Relaxed structures: I41/amd In2S3(001) on Fm-3m NaCl(100)

1 cell of In2S3(001) on 4 of NaCl(100), with [100] along [011]; the film is strained by +2.7% and +2.7% in the plane and −3.5% along its normal. The learned potential PET-MAD placed the film on the substrate, for up to three pairs of terminations. DFT then relaxed up to 6 Å on each side of the interface, with the rest of the substrate held and the rest of the film rigid, and the same atoms of each slab alone.

The interface (28 Cl, 24 In, 28 Na and 36 S atoms), relaxed in r2SCAN+rVV10:
116
Lattice="7.8509 0 0 0 7.8509 0 0 0 53.76" pbc="T T F"
Cl 1.966 1.96 6.568
Cl 5.891 1.96 6.568
Cl 1.966 5.886 6.568
Cl 5.891 5.886 6.568
Na 0.003 3.925 6.674
Na 3.929 3.925 6.674
Na 0.003 7.85 6.674
Na 3.929 7.85 6.674
Cl 0.003 -0.001 9.413
Cl 3.928 -0.001 9.413
Na 1.974 1.968 9.382
Na 5.899 1.968 9.382
Cl 0.003 3.925 9.413
Cl 3.928 3.925 9.413
Na 1.974 5.893 9.382
Na 5.899 5.893 9.382
Na 0 0 12.181
Na 3.926 0 12.181
Cl 1.963 1.963 12.181
Cl 5.888 1.963 12.181
Na 0 3.926 12.181
Na 3.926 3.926 12.181
Cl 1.963 5.888 12.181
Cl 5.888 5.888 12.181
Cl 0 0 14.956
Cl 3.926 0 14.956
Na 1.963 1.963 14.956
Na 5.888 1.963 14.956
Cl 0 3.926 14.956
Cl 3.926 3.926 14.956
Na 1.963 5.888 14.956
Na 5.888 5.888 14.956
Na 0 0 17.732
Na 3.926 0 17.732
Cl 1.963 1.963 17.732
Cl 5.888 1.963 17.732
Na 0 3.926 17.732
Na 3.926 3.926 17.732
Cl 1.963 5.888 17.732
Cl 5.888 5.888 17.732
Cl 0.001 0.021 20.518
Cl 3.926 0.029 20.498
Na 1.952 1.965 20.514
Na 5.899 1.965 20.514
Cl 0.001 3.909 20.519
Cl 3.926 3.9 20.498
Na 1.96 5.89 20.511
Na 5.892 5.89 20.511
Na 3.929 4.017 23.248
Cl 1.973 5.891 23.219
Cl 5.882 5.891 23.219
Na 3.928 7.765 23.248
Na 0.002 4.049 23.334
Na 0.003 7.733 23.333
Cl 1.935 1.966 23.395
Cl 5.922 1.966 23.395
S 3.929 0.235 26
S 3.928 3.696 26
S 0.003 0.202 26.171
In 1.931 1.965 26.196
In 5.927 1.966 26.197
S 0.004 3.729 26.172
In 3.93 5.891 27.203
In 0.005 3.956 28.7
S 1.873 5.89 28.658
S 5.988 5.89 28.657
In 0.004 7.824 28.699
S 1.837 1.965 28.779
S 6.022 1.965 28.78
In 3.93 1.965 30.131
S 0.002 4.05 31.215
S 0.003 7.734 31.213
In 1.799 5.896 31.299
In 6.058 5.888 31.296
S 3.93 4.128 31.375
S 3.926 7.651 31.374
In 3.937 0.166 33.947
In 3.926 3.76 33.945
S 2.168 5.889 33.869
S 5.695 5.891 33.868
S 2.091 1.963 34.034
S 5.772 1.965 34.032
In 0.006 5.891 35.12
S 0.009 0.094 36.528
In 1.97 1.961 36.545
In 5.892 1.966 36.544
S 7.85 3.835 36.523
S 3.937 0.091 36.558
S 3.924 3.836 36.558
In 3.932 5.889 37.967
In 0.013 0.166 39.139
S 1.847 1.965 39.056
S 6.016 1.96 39.056
In 7.849 3.759 39.135
S 1.768 5.891 39.215
S 6.096 5.887 39.217
S 0.004 4.126 41.706
S 0.003 7.654 41.71
In 2.133 5.885 41.787
In 5.727 5.896 41.788
S 3.929 4.049 41.873
S 3.929 7.731 41.874
In 0.004 1.966 42.959
S 2.116 1.964 44.218
S 5.743 1.963 44.214
In 3.931 4.005 44.402
S 2.028 5.888 44.438
S 5.829 5.891 44.44
In 3.926 7.772 44.404
In 0.003 5.892 45.983
In 1.954 1.965 46.723
In 5.895 1.965 46.718
S 3.925 0.227 46.905
S 3.925 3.702 46.904
S 7.85 0.252 47.22
S 0.001 3.681 47.216

The strained slab of I41/amd In2S3(001) alone (24 In and 36 S atoms), relaxed in r2SCAN+rVV10:
60
Lattice="7.8509 0 0 0 7.8509 0 0 0 34.56" pbc="T T F"
S 3.934 0.253 6.607
S 3.934 3.677 6.607
S 0.008 0.23 6.912
S 0.008 3.7 6.913
In 1.974 1.965 7.09
In 5.893 1.966 7.091
In 3.933 5.891 7.843
In 0.009 3.993 9.421
S 1.906 5.89 9.382
S 5.96 5.89 9.381
In 0.007 7.787 9.419
S 1.833 1.965 9.603
S 6.034 1.964 9.604
In 3.933 1.965 10.904
S 0.006 4.05 11.949
S 0.007 7.733 11.947
In 1.803 5.895 12.033
In 6.062 5.888 12.03
S 3.934 4.128 12.109
S 3.93 7.651 12.108
S 2.172 5.889 14.603
S 5.699 5.891 14.602
In 3.941 0.166 14.68
In 3.93 3.76 14.679
S 2.095 1.962 14.767
S 5.776 1.965 14.765
In 0.01 5.89 15.853
S 0.014 0.093 17.262
S 3.941 0.09 17.292
In 1.974 1.961 17.278
In 5.896 1.966 17.278
S 0.003 3.835 17.257
S 3.928 3.835 17.291
In 3.936 5.888 18.701
S 1.851 1.964 19.79
S 6.02 1.96 19.79
In 0.017 0.165 19.873
In 0.002 3.759 19.869
S 1.772 5.891 19.948
S 6.1 5.886 19.951
S 0.008 4.126 22.44
S 0.007 7.654 22.444
In 2.137 5.885 22.52
In 5.731 5.896 22.522
S 3.933 4.049 22.607
S 3.933 7.73 22.608
In 0.008 1.966 23.693
S 5.747 1.962 24.948
S 2.12 1.963 24.952
In 3.935 4.005 25.136
In 3.93 7.771 25.138
S 2.032 5.888 25.172
S 5.832 5.891 25.174
In 0.007 5.891 26.717
In 1.958 1.965 27.456
In 5.899 1.964 27.452
S 3.929 0.227 27.639
S 3.929 3.702 27.638
S 0.005 3.68 27.95
S 0.003 0.251 27.954
